Relaxed structures from a DFT study of La in place of Hf paired with a vacancy of O at the 180° domain wall on (010) in polar orthorhombic (Pca21) HfO2

They can include metastable forms and reference structures, such as a clean host or a free molecule. Learned potentials proposed many of the starting structures, and made any amorphous part.

The defect with the wall at one place (Hf55LaO111, charge +1), relaxed in r2SCAN+rVV10:
167
Lattice="5.0433 5.2312 0 -5.0433 5.2312 0 -0.0003 0.0004 35.0607" pbc="T T T"
O 1.222 1.272 0.257
O -1.302 1.392 0.261
O 1.222 6.503 0.256
O -1.301 6.624 0.26
Hf 0.003 2.818 1.18
Hf -2.518 5.069 1.176
Hf 2.524 5.068 1.176
Hf 0.002 8.049 1.18
O -3.156 3.291 2.124
O 1.888 3.291 2.124
O -0.638 4.586 2.124
O 4.405 4.586 2.124
O -0.62 1.961 2.907
O -3.146 5.907 2.906
O 1.897 5.907 2.905
O -0.62 7.192 2.907
Hf 0.034 0.184 3.855
Hf 0.034 5.415 3.855
Hf -2.488 7.677 3.851
Hf 2.555 7.677 3.851
O -1.227 3.861 4.793
O -3.751 3.99 4.794
O 1.292 3.99 4.793
O -1.227 9.092 4.793
O 1.298 1.372 5.232
O -1.226 6.476 5.231
O 3.817 6.476 5.231
O 1.298 6.603 5.231
Hf 0.042 2.789 6.16
Hf -2.479 5.049 6.156
Hf 2.564 5.05 6.156
Hf 0.042 8.021 6.16
O -3.123 3.272 7.117
O 1.92 3.272 7.117
O -0.606 4.559 7.118
O -0.606 9.79 7.118
O -0.597 1.943 7.901
O -3.123 5.879 7.901
O 1.92 5.88 7.9
O -0.598 7.174 7.901
Hf 0.047 0.164 8.835
Hf 0.047 5.396 8.835
Hf -2.475 7.649 8.831
Hf 2.568 7.649 8.831
O 1.274 3.845 9.765
O -1.245 3.959 9.77
O 3.798 3.958 9.769
O 1.274 9.076 9.766
O -1.219 6.454 10.227
O 3.824 6.453 10.226
O -3.738 6.579 10.232
O 1.305 6.578 10.23
Hf 0.003 2.768 11.126
Hf -2.518 5.024 11.124
Hf 2.526 5.023 11.12
Hf 0.004 7.999 11.126
O -1.87 3.25 12.097
O 0.659 4.53 12.099
O -1.869 8.482 12.098
O 0.654 9.763 12.098
O 0.632 1.923 12.881
O -1.885 5.853 12.878
O 3.164 5.856 12.875
O 0.636 7.149 12.876
Hf -0.016 0.14 13.8
Hf -0.011 5.366 13.802
Hf -2.535 7.633 13.799
Hf 2.511 7.621 13.796
O 1.268 3.812 14.78
O -1.254 3.935 14.771
O 3.784 3.953 14.772
O 1.263 9.042 14.765
O -1.278 1.332 15.215
O -3.796 6.417 15.202
O 1.252 6.414 15.191
O -1.274 6.565 15.194
Hf 0.002 2.731 16.122
Hf -2.527 4.998 16.089
Hf 2.523 5.014 16.127
Hf 0 7.969 16.1
O -1.839 3.252 17.129
O 0.687 4.484 17.112
O -1.839 8.481 17.11
O 0.691 9.717 17.121
O -1.847 5.848 17.823
O 0.689 7.114 17.816
O 0.64 1.875 17.874
O 3.189 5.84 17.912
Hf 0.008 0.076 18.811
Hf -0.037 5.367 18.751
Hf -2.516 7.577 18.768
Hf 2.521 7.614 18.803
O 1.28 3.784 19.735
O -1.25 3.931 19.805
O 1.257 8.985 19.793
O -1.259 9.115 19.782
O 1.235 6.391 20.117
O -3.755 6.324 20.159
O -1.248 6.598 20.165
O 3.767 6.482 20.367
Hf 2.417 4.933 20.975
Hf 0.039 2.73 21.142
Hf -2.431 5.016 21.171
Hf 0.055 7.944 21.163
O 0.77 4.478 22.128
O -3.936 4.2 22.247
O -1.585 3.172 22.308
O 3.459 3.677 22.337
O 0.974 1.908 22.668
O 0.985 6.934 22.733
O -1.673 6.071 22.751
La 4.89 5.388 23.732
Hf -0.041 5.408 23.87
Hf -2.577 7.745 23.942
Hf 2.312 7.946 23.954
O 1.072 3.867 24.803
O -1.435 4.186 24.885
O 3.53 4.038 25.008
O 1.097 9.083 25.016
O -1.475 1.568 25.117
O 1.128 6.507 25.225
O -1.326 6.691 25.209
O 1.213 1.383 25.314
Hf -0.151 2.835 26.246
Hf 2.339 5.143 26.292
Hf -2.659 5.169 26.3
Hf -0.183 8.061 26.343
O -1.948 3.38 27.233
O 0.555 4.592 27.205
O 3.08 3.379 27.303
O 0.571 9.842 27.26
O 0.582 1.99 27.949
O -1.892 6.013 27.94
O 3.143 6.012 27.904
O 0.622 7.183 27.95
Hf 2.432 7.744 28.948
Hf -0.105 0.233 28.959
Hf 2.407 2.501 28.981
Hf -0.097 5.449 28.964
O 1.148 3.901 29.888
O -1.367 4.058 29.889
O 3.675 4.062 29.901
O 1.155 9.123 29.888
O 1.162 1.28 30.314
O -1.363 1.438 30.297
O 1.169 6.513 30.304
O -1.352 6.655 30.308
Hf -0.105 2.834 31.283
Hf -2.624 5.098 31.277
Hf 2.42 5.106 31.278
Hf -0.097 8.066 31.276
O -1.961 3.32 32.212
O 3.079 3.318 32.209
O 0.563 4.604 32.213
O 0.566 9.834 32.215
O 0.584 1.985 32.987
O -1.934 5.931 32.988
O 3.115 5.935 32.985
O 0.587 7.215 32.984
Hf -2.578 7.697 33.949
Hf -0.055 0.211 33.955
Hf -0.057 5.444 33.954
Hf 2.465 7.696 33.952
O -1.272 3.887 34.855
O -3.796 4.01 34.86
O 1.247 4.011 34.859
O -1.272 9.119 34.854

The defect with the wall at one place (Hf55LaO111, charge +1), relaxed in r2SCAN+rVV10:
167
Lattice="5.0433 5.2312 0 -5.0433 5.2312 0 -0.0003 0.0004 35.0607" pbc="T T T"
O 1.183 1.24 0.217
O 1.183 6.471 0.218
O -1.339 6.597 0.218
O 3.705 6.598 0.217
Hf -0.033 2.793 1.111
Hf -2.554 5.045 1.112
Hf 2.489 5.044 1.113
Hf -0.033 8.023 1.114
O 1.847 3.275 2.083
O -0.675 4.56 2.085
O 4.371 4.561 2.082
O 1.849 8.505 2.082
O -0.649 1.946 2.862
O -3.172 5.888 2.863
O 1.875 5.884 2.866
O -0.648 7.179 2.865
Hf 0.006 0.176 3.785
Hf 0.007 5.399 3.79
Hf -2.517 7.663 3.787
Hf 2.531 7.662 3.785
O -3.782 3.983 4.749
O -1.264 9.088 4.747
O -1.261 3.845 4.756
O 1.257 3.98 4.761
O 1.273 1.372 5.185
O -1.249 6.465 5.184
O 3.797 6.468 5.193
O 1.276 6.604 5.187
Hf 0.009 2.778 6.108
Hf -2.514 5.05 6.091
Hf 2.535 5.053 6.098
Hf 0.014 8.028 6.078
O 1.867 3.289 7.091
O -0.649 4.544 7.08
O 1.863 8.519 7.102
O -0.632 9.791 7.076
O -3.161 5.875 7.836
O 1.895 5.905 7.846
O -0.641 7.167 7.82
O -0.635 1.938 7.889
Hf 0.02 5.442 8.742
Hf -2.472 7.647 8.749
Hf 0.025 0.153 8.797
Hf 2.545 7.677 8.786
O -1.244 3.911 9.706
O 1.267 3.986 9.712
O -1.274 9.101 9.658
O -3.764 3.975 9.795
O 1.319 1.378 10.159
O -1.209 6.459 10.201
O 1.309 6.605 10.174
O -1.203 1.315 10.308
Hf 0.103 2.89 10.922
Hf -2.492 5.037 11.142
Hf 2.525 5.063 11.129
Hf 0.013 7.994 11.112
O 4.278 4.47 11.92
O 1.745 3.349 12.166
O -0.698 4.362 12.165
O 1.766 8.613 12.238
O -3.039 6.026 12.791
O 2.116 5.987 12.899
O -0.548 7.164 12.902
La -0.05 0.109 13.803
Hf -0.038 5.359 13.889
Hf -2.501 7.682 13.894
Hf 2.32 7.745 14.03
O -1.261 3.813 14.747
O 1.251 4.045 14.838
O -3.782 3.962 15.01
O -1.332 8.951 14.998
O -1.293 6.378 15.209
O 1.294 1.486 15.283
O 1.152 6.589 15.268
O 3.657 6.608 15.282
Hf -0.037 2.796 16.253
Hf -2.549 5.097 16.305
Hf 2.485 5.065 16.273
Hf -0.047 7.987 16.331
O -0.737 4.554 17.192
O 4.317 4.571 17.223
O 1.768 3.344 17.254
O 1.785 8.543 17.271
O -0.738 1.937 17.949
O -3.283 5.942 17.948
O 1.747 5.947 17.932
O -0.803 7.132 17.952
Hf -0.062 0.179 18.957
Hf -0.06 5.397 18.956
Hf -2.604 7.692 18.965
Hf 2.471 7.678 18.961
O -1.307 3.855 19.874
O -3.834 4.01 19.888
O 1.207 4.011 19.892
O -1.313 9.08 19.873
O 1.195 1.385 20.305
O -1.325 6.472 20.303
O 3.72 6.471 20.307
O 1.193 6.609 20.294
Hf -0.053 2.797 21.276
Hf -2.573 5.059 21.27
Hf 2.473 5.058 21.274
Hf -0.051 8.026 21.267
O 1.818 3.279 22.203
O -0.706 4.57 22.204
O 4.338 4.569 22.202
O 1.822 8.507 22.199
O -0.72 1.949 22.981
O -3.243 5.899 22.979
O 1.8 5.9 22.979
O -0.719 7.181 22.979
Hf -0.07 0.18 23.946
Hf -0.071 5.413 23.946
Hf -2.591 7.667 23.945
Hf 2.451 7.668 23.945
O 1.152 3.862 24.848
O -1.37 3.985 24.849
O 3.674 3.985 24.849
O 1.152 9.094 24.848
O 1.181 1.366 25.31
O -1.341 6.48 25.31
O 3.702 6.48 25.31
O 1.181 6.598 25.31
Hf -0.115 2.796 26.234
Hf -2.637 5.049 26.235
Hf 2.406 5.049 26.234
Hf -0.115 8.028 26.235
O -1.992 3.276 27.175
O 3.051 3.276 27.175
O 0.529 4.569 27.175
O 0.53 9.8 27.175
O 0.528 1.951 27.959
O -1.994 5.893 27.959
O 3.049 5.893 27.959
O 0.528 7.182 27.959
Hf -0.119 0.177 28.909
Hf -0.119 5.408 28.909
Hf -2.641 7.667 28.909
Hf 2.403 7.667 28.909
O 1.15 3.858 29.844
O -1.372 3.984 29.844
O 3.671 3.984 29.844
O 1.15 9.09 29.844
O 1.148 1.241 30.283
O 1.148 6.473 30.283
O -1.373 6.601 30.283
O 3.67 6.601 30.283
Hf -0.113 2.79 31.213
Hf -2.634 5.052 31.213
Hf 2.409 5.052 31.213
Hf -0.113 8.021 31.213
O -1.981 3.279 32.168
O 3.063 3.279 32.168
O 0.541 4.562 32.168
O 0.541 9.793 32.168
O 0.549 1.953 32.951
O -1.972 5.887 32.951
O 3.07 5.887 32.951
O 0.549 7.185 32.952
Hf -0.09 0.179 33.888
Hf -0.09 5.411 33.888
Hf -2.611 7.66 33.887
Hf 2.431 7.66 33.888
O -1.311 3.861 34.814
O -3.833 3.978 34.815
O 1.211 3.978 34.815
O -1.311 9.091 34.815

The defect with the wall at one place (Hf55LaO111, charge +1), relaxed in r2SCAN+rVV10:
167
Lattice="5.0433 5.2312 0 -5.0433 5.2312 0 -0.0003 0.0004 35.0607" pbc="T T T"
O -1.288 1.371 0.243
O -3.807 6.478 0.239
O 1.236 6.478 0.239
O -1.288 6.602 0.242
Hf 0.018 2.794 1.149
Hf -2.504 5.045 1.144
Hf 2.539 5.046 1.145
Hf 0.018 8.025 1.149
O -3.142 3.27 2.106
O 1.902 3.27 2.106
O -0.624 4.56 2.106
O -0.623 9.791 2.107
O -0.6 1.94 2.889
O -3.126 5.881 2.887
O 1.918 5.881 2.888
O -0.6 7.171 2.889
Hf 0.054 0.161 3.824
Hf 0.053 5.392 3.823
Hf -2.469 7.652 3.819
Hf 2.574 7.654 3.82
O -1.212 3.839 4.775
O -3.735 3.967 4.776
O 1.307 3.965 4.775
O -1.212 9.069 4.774
O -1.204 6.452 5.213
O 3.84 6.452 5.213
O -3.723 6.581 5.214
O 1.32 6.581 5.213
Hf 0.06 2.766 6.128
Hf -2.461 5.028 6.127
Hf 2.583 5.026 6.122
Hf 0.06 7.996 6.129
O -3.105 3.251 7.098
O 1.935 3.252 7.1
O -0.589 4.532 7.101
O -0.588 9.764 7.099
O -0.576 1.921 7.885
O -3.101 5.856 7.885
O 1.946 5.853 7.878
O -0.572 7.154 7.884
Hf 0.064 0.145 8.804
Hf 0.074 5.369 8.806
Hf -2.452 7.629 8.802
Hf 2.591 7.621 8.797
O 1.295 9.055 9.74
O -1.226 9.174 9.75
O 1.303 3.826 9.755
O -1.22 3.926 9.751
O -1.195 6.425 10.203
O 3.847 6.43 10.222
O -3.715 6.558 10.216
O 1.331 6.557 10.204
Hf 0.026 2.741 11.106
Hf -2.501 4.992 11.072
Hf 2.549 5.006 11.112
Hf 0.026 7.979 11.084
O -1.849 3.233 12.09
O 0.68 4.506 12.076
O -1.848 8.461 12.073
O 0.681 9.738 12.085
O -1.861 5.831 12.829
O 0.67 7.131 12.822
O 0.624 1.891 12.878
O 3.176 5.827 12.913
Hf -0.029 5.374 13.737
Hf 0.016 0.083 13.796
Hf -2.51 7.573 13.753
Hf 2.528 7.614 13.786
O 1.287 3.792 14.711
O -1.242 3.924 14.78
O 1.267 8.996 14.767
O -1.25 9.108 14.757
O -3.745 6.331 15.148
O 1.247 6.401 15.107
O -1.239 6.593 15.154
O 3.779 6.476 15.354
Hf 2.426 4.931 15.953
Hf 0.046 2.732 16.122
Hf 0.065 7.951 16.14
Hf -2.421 5.013 16.151
O 0.771 4.487 17.104
O -3.936 4.207 17.22
O -1.587 3.172 17.284
O 3.459 3.678 17.316
O 0.969 1.917 17.656
O -1.682 6.066 17.74
O 0.973 6.945 17.722
La -0.148 0.157 18.712
Hf -0.039 5.41 18.852
Hf -2.573 7.744 18.924
Hf 2.316 7.945 18.937
O 1.076 3.869 19.784
O -1.432 4.184 19.866
O 3.535 4.037 19.989
O 1.102 9.084 19.997
O -1.471 1.567 20.097
O 1.132 6.507 20.209
O -1.322 6.69 20.193
O 1.216 1.384 20.296
Hf -0.147 2.835 21.227
Hf 2.342 5.143 21.272
Hf -2.655 5.168 21.282
Hf -0.179 8.061 21.324
O -1.943 3.381 22.217
O 0.561 4.589 22.189
O 0.577 9.839 22.244
O 3.086 3.381 22.287
O 0.584 1.989 22.929
O -1.89 6.014 22.922
O 3.145 6.013 22.884
O 0.624 7.181 22.931
Hf -0.108 0.231 23.939
Hf -0.099 5.447 23.945
Hf 2.43 7.744 23.929
Hf 2.405 2.502 23.962
O 1.144 3.895 24.877
O -1.371 4.062 24.877
O 3.671 4.066 24.889
O 1.152 9.118 24.876
O 1.159 1.273 25.292
O -1.365 1.444 25.276
O 1.167 6.506 25.282
O -1.354 6.661 25.287
Hf -0.105 2.83 26.268
Hf -2.624 5.101 26.263
Hf 2.42 5.109 26.264
Hf -0.097 8.062 26.261
O -1.94 3.335 27.216
O 3.101 3.333 27.215
O 0.584 4.588 27.217
O 0.587 9.818 27.219
O 3.129 5.953 27.95
O 0.601 7.195 27.949
O 0.598 1.966 27.952
O -1.921 5.949 27.953
Hf -0.075 0.204 28.939
Hf -0.077 5.436 28.938
Hf -2.597 7.704 28.934
Hf 2.446 7.704 28.936
O 1.185 3.878 29.869
O -1.334 4.021 29.87
O 3.709 4.021 29.87
O 1.185 9.108 29.871
O 1.191 1.263 30.297
O -1.333 1.402 30.298
O 1.191 6.495 30.296
O -1.332 6.633 30.297
Hf -0.072 2.812 31.248
Hf -2.595 5.076 31.245
Hf 2.448 5.075 31.244
Hf -0.073 8.043 31.249
O -1.938 3.298 32.192
O 3.105 3.298 32.192
O 0.587 4.582 32.193
O 0.587 9.813 32.193
O 0.599 1.965 32.972
O -1.919 5.905 32.971
O 3.124 5.905 32.971
O 0.599 7.196 32.972
Hf -0.041 0.19 33.923
Hf -0.041 5.421 33.923
Hf -2.562 7.672 33.919
Hf 2.481 7.672 33.919
O -1.259 3.866 34.837
O -3.783 3.986 34.84
O 1.261 3.986 34.841
O -1.259 9.097 34.837

The defect with the wall at one place (Hf55LaO111, charge +1), relaxed in r2SCAN+rVV10:
167
Lattice="5.0433 5.2312 0 -5.0433 5.2312 0 -0.0003 0.0004 35.0607" pbc="T T T"
O -1.292 1.367 0.242
O -3.811 6.474 0.238
O 1.232 6.474 0.238
O -1.292 6.598 0.242
Hf 0.013 2.79 1.148
Hf -2.508 5.042 1.143
Hf 2.535 5.042 1.143
Hf 0.013 8.021 1.148
O -3.148 3.267 2.106
O 1.895 3.267 2.106
O -0.63 4.555 2.107
O -0.63 9.786 2.107
O -0.606 1.935 2.887
O -3.131 5.878 2.885
O 1.912 5.878 2.885
O -0.605 7.166 2.887
Hf 0.05 0.156 3.822
Hf 0.049 5.387 3.821
Hf -2.473 7.649 3.817
Hf 2.569 7.649 3.817
O -1.217 3.829 4.778
O -3.741 3.965 4.779
O 1.302 3.964 4.779
O -1.217 9.061 4.779
O -1.209 6.44 5.208
O 3.835 6.441 5.208
O -3.729 6.583 5.208
O 1.315 6.582 5.21
Hf 0.05 2.758 6.128
Hf -2.47 5.024 6.126
Hf 2.574 5.025 6.125
Hf 0.051 7.988 6.131
O -3.137 3.26 7.12
O 1.901 3.263 7.12
O -0.622 4.511 7.121
O -0.621 9.743 7.12
O -0.601 1.897 7.864
O -3.127 5.868 7.861
O 1.924 5.863 7.866
O -0.597 7.13 7.864
Hf 0.073 0.135 8.802
Hf 0.08 5.355 8.805
Hf -2.449 7.628 8.798
Hf 2.598 7.625 8.801
O -1.187 3.796 9.777
O -3.714 3.944 9.767
O 1.324 3.939 9.784
O -1.194 9.041 9.773
O -1.176 6.414 10.193
O 3.873 6.42 10.219
O -3.696 6.559 10.199
O 1.35 6.555 10.208
Hf 0.086 2.727 11.13
Hf -2.439 5 11.094
Hf 2.61 4.998 11.122
Hf 0.082 7.976 11.096
O -3.082 3.213 12.088
O 1.953 3.225 12.092
O -0.583 4.487 12.105
O -0.56 9.731 12.112
O -0.571 7.108 12.829
O -0.542 1.896 12.94
O -3.088 5.812 12.851
O 1.982 5.826 12.893
Hf -4.939 5.33 13.829
Hf 0.07 5.38 13.767
Hf -2.426 7.56 13.767
Hf 2.624 7.634 13.777
O 1.324 3.802 14.704
O 1.322 9.047 14.719
O -1.196 3.924 14.773
O -1.216 9.097 14.751
O -3.661 6.521 15.189
O -1.142 6.452 15.179
O 1.358 6.578 15.159
O 3.893 6.345 15.376
Hf 2.452 4.932 15.951
Hf 0.067 2.745 16.123
Hf -2.382 5.003 16.149
Hf 0.102 7.986 16.11
O -4.009 4.296 17.118
O 0.723 4.568 17.062
O -1.664 3.149 17.234
O 3.404 3.687 17.314
O 0.895 2.009 17.736
O -1.766 6.04 17.794
O 0.856 7.048 17.796
La -0.13 0.156 18.714
Hf -0.049 5.435 18.862
Hf -2.571 7.746 18.939
Hf 2.335 7.927 18.965
O 1.095 3.9 19.787
O -1.414 4.164 19.861
O 3.559 4.026 19.995
O 1.127 9.093 19.994
O -1.459 1.551 20.111
O 1.147 6.515 20.228
O -1.313 6.678 20.218
O 1.226 1.395 20.32
Hf -0.129 2.841 21.232
Hf 2.358 5.136 21.275
Hf -2.639 5.168 21.286
Hf -0.162 8.064 21.327
O -1.937 3.375 22.214
O 0.569 4.591 22.194
O 0.584 9.843 22.243
O 3.094 3.374 22.289
O 0.583 1.993 22.941
O -1.892 6.005 22.935
O 3.146 6.008 22.893
O 0.623 7.184 22.941
Hf -0.1 0.231 23.943
Hf 2.438 7.742 23.932
Hf -0.092 5.447 23.952
Hf -2.631 7.731 23.967
O 1.152 3.896 24.88
O -1.364 4.057 24.879
O 3.679 4.063 24.891
O 1.159 9.118 24.877
O 1.166 1.273 25.298
O -1.359 1.441 25.281
O 1.174 6.506 25.287
O -1.348 6.658 25.294
Hf -0.099 2.828 26.271
Hf -2.618 5.098 26.264
Hf 2.426 5.106 26.266
Hf -0.091 8.062 26.263
O -1.936 3.332 27.218
O 3.105 3.331 27.217
O 0.587 4.587 27.219
O 0.591 9.817 27.221
O 0.599 1.964 27.956
O -1.92 5.946 27.956
O 3.13 5.95 27.953
O 0.602 7.194 27.952
Hf -0.073 0.202 28.941
Hf -0.076 5.434 28.939
Hf -2.595 7.702 28.935
Hf 2.447 7.701 28.938
O 1.187 3.876 29.87
O -1.333 4.018 29.871
O 3.711 4.019 29.871
O 1.187 9.106 29.872
O 1.192 1.261 30.299
O -1.332 1.399 30.3
O 1.192 6.492 30.298
O -1.332 6.63 30.299
Hf -0.072 2.809 31.248
Hf -2.594 5.072 31.245
Hf 2.448 5.072 31.244
Hf -0.072 8.04 31.249
O -1.94 3.294 32.192
O 3.103 3.294 32.192
O 0.586 4.579 32.194
O 0.586 9.81 32.194
O 0.596 1.962 32.973
O -1.921 5.902 32.972
O 3.122 5.902 32.972
O 0.596 7.193 32.972
Hf -0.044 0.186 33.923
Hf -0.044 5.417 33.923
Hf -2.565 7.669 33.918
Hf 2.478 7.668 33.918
O -1.262 3.862 34.836
O -3.786 3.982 34.84
O 1.257 3.982 34.84
O -1.262 9.093 34.836

The defect with the wall at one place (Hf55LaO111, charge +1), relaxed in r2SCAN+rVV10:
167
Lattice="5.0433 5.2312 0 -5.0433 5.2312 0 -0.0003 0.0004 35.0607" pbc="T T T"
O 1.182 1.245 0.236
O 1.182 6.476 0.236
O -1.34 6.599 0.236
O 3.703 6.599 0.236
Hf -0.038 2.795 1.145
Hf -2.56 5.047 1.144
Hf 2.483 5.048 1.145
Hf -0.038 8.026 1.145
O 1.841 3.276 2.101
O -0.682 4.565 2.101
O 4.362 4.565 2.101
O 1.841 8.507 2.101
O -0.665 1.949 2.882
O -3.187 5.891 2.881
O 1.856 5.891 2.882
O -0.665 7.181 2.882
Hf -0.012 0.173 3.818
Hf -0.012 5.405 3.818
Hf -2.533 7.666 3.818
Hf 2.51 7.666 3.818
O -1.279 3.852 4.773
O -3.801 3.986 4.773
O 1.242 3.986 4.773
O -1.28 9.083 4.773
O 1.25 1.375 5.203
O -1.272 6.463 5.203
O 3.772 6.464 5.203
O 1.25 6.605 5.204
Hf -0.013 2.785 6.124
Hf -2.535 5.053 6.125
Hf 2.509 5.053 6.125
Hf -0.013 8.015 6.126
O 1.833 3.294 7.115
O -0.689 4.542 7.116
O 4.358 4.543 7.113
O 1.835 8.524 7.113
O -0.673 1.932 7.856
O -3.195 5.902 7.856
O 1.851 5.899 7.859
O -0.671 7.164 7.857
Hf 0.001 0.173 8.797
Hf 0.003 5.396 8.802
Hf -2.521 7.666 8.799
Hf 2.526 7.665 8.796
O -1.265 3.839 9.773
O -3.786 3.988 9.766
O 1.253 3.986 9.778
O -1.268 9.083 9.764
O 1.271 1.375 10.195
O -1.251 6.46 10.193
O 3.794 6.463 10.202
O 1.274 6.608 10.195
Hf 0.004 2.776 11.123
Hf -2.519 5.05 11.105
Hf 2.531 5.054 11.112
Hf 0.009 8.027 11.092
O 1.861 3.288 12.104
O -0.657 4.543 12.095
O 1.854 8.519 12.113
O -0.64 9.791 12.09
O -0.658 7.166 12.833
O -0.643 1.938 12.903
O -3.175 5.872 12.851
O 1.881 5.906 12.858
Hf 0.008 0.15 13.812
Hf 0.005 5.445 13.755
Hf -2.489 7.642 13.762
Hf 2.53 7.677 13.8
O -1.261 3.919 14.721
O 1.249 3.984 14.712
O -1.292 9.096 14.665
O -3.781 3.968 14.805
O 1.3 1.362 15.18
O -1.225 6.46 15.226
O 1.286 6.608 15.186
O -1.23 1.326 15.31
Hf 0.092 2.887 15.926
Hf 2.503 5.063 16.136
Hf -0.011 8.001 16.126
Hf -2.506 5.031 16.152
O 4.293 4.521 16.895
O 1.774 3.318 17.131
O -0.704 4.334 17.186
O 1.747 8.614 17.247
O -3.003 6.01 17.834
O 2.023 5.952 17.901
O -0.567 7.208 17.944
La -0.033 0.077 18.81
Hf -0.124 5.375 18.911
Hf -2.558 7.701 18.918
Hf 2.268 7.699 19.027
O 1.083 3.868 19.769
O -1.449 4 19.788
O 3.58 3.909 19.956
O 1.126 8.976 20.047
O 3.637 6.647 20.213
O 1.252 1.445 20.331
O -1.348 6.459 20.27
O 1.105 6.51 20.284
Hf -0.123 2.8 21.245
Hf -2.655 5.067 21.291
Hf 2.373 5.069 21.255
Hf -0.205 7.977 21.337
O -1.961 3.324 22.219
O 0.538 4.575 22.175
O 0.507 9.811 22.215
O 3.028 3.309 22.258
O 3.07 5.939 22.918
O 0.532 1.952 22.959
O -1.954 5.94 22.951
O 0.56 7.163 22.98
Hf -0.138 0.184 23.944
Hf 2.403 7.689 23.945
Hf -0.124 5.4 23.953
Hf -2.666 7.679 23.972
O 1.119 3.857 24.875
O -1.397 4.01 24.879
O 3.643 4.011 24.88
O 1.127 9.085 24.87
O 1.133 1.237 25.3
O 1.142 6.467 25.296
O -1.379 6.612 25.296
O 3.654 6.624 25.286
Hf -0.134 2.793 26.27
Hf -2.653 5.061 26.266
Hf 2.393 5.065 26.268
Hf -0.126 8.025 26.261
O -1.975 3.296 27.214
O 3.068 3.294 27.212
O 0.548 4.554 27.216
O 0.548 9.786 27.215
O 0.56 1.935 27.955
O -1.962 5.915 27.956
O 3.087 5.919 27.953
O 0.561 7.165 27.952
Hf -0.113 0.175 28.94
Hf -0.115 5.408 28.939
Hf -2.635 7.676 28.938
Hf 2.406 7.675 28.94
O 1.145 3.854 29.867
O -1.376 3.995 29.867
O 3.667 3.996 29.866
O 1.145 9.085 29.868
O 1.151 1.241 30.297
O 1.15 6.473 30.296
O -1.371 6.609 30.297
O 3.672 6.608 30.297
Hf -0.116 2.793 31.246
Hf -2.637 5.055 31.246
Hf 2.405 5.055 31.246
Hf -0.116 8.025 31.247
O -1.984 3.28 32.188
O 3.059 3.28 32.188
O 0.538 4.568 32.188
O 0.538 9.799 32.189
O 0.551 1.953 32.969
O -1.97 5.894 32.969
O 3.073 5.894 32.969
O 0.551 7.184 32.969
Hf -0.092 0.181 33.92
Hf -0.092 5.412 33.92
Hf -2.614 7.665 33.919
Hf 2.43 7.665 33.919
O -1.312 3.862 34.834
O -3.834 3.983 34.834
O 1.209 3.983 34.834
O -1.312 9.093 34.834
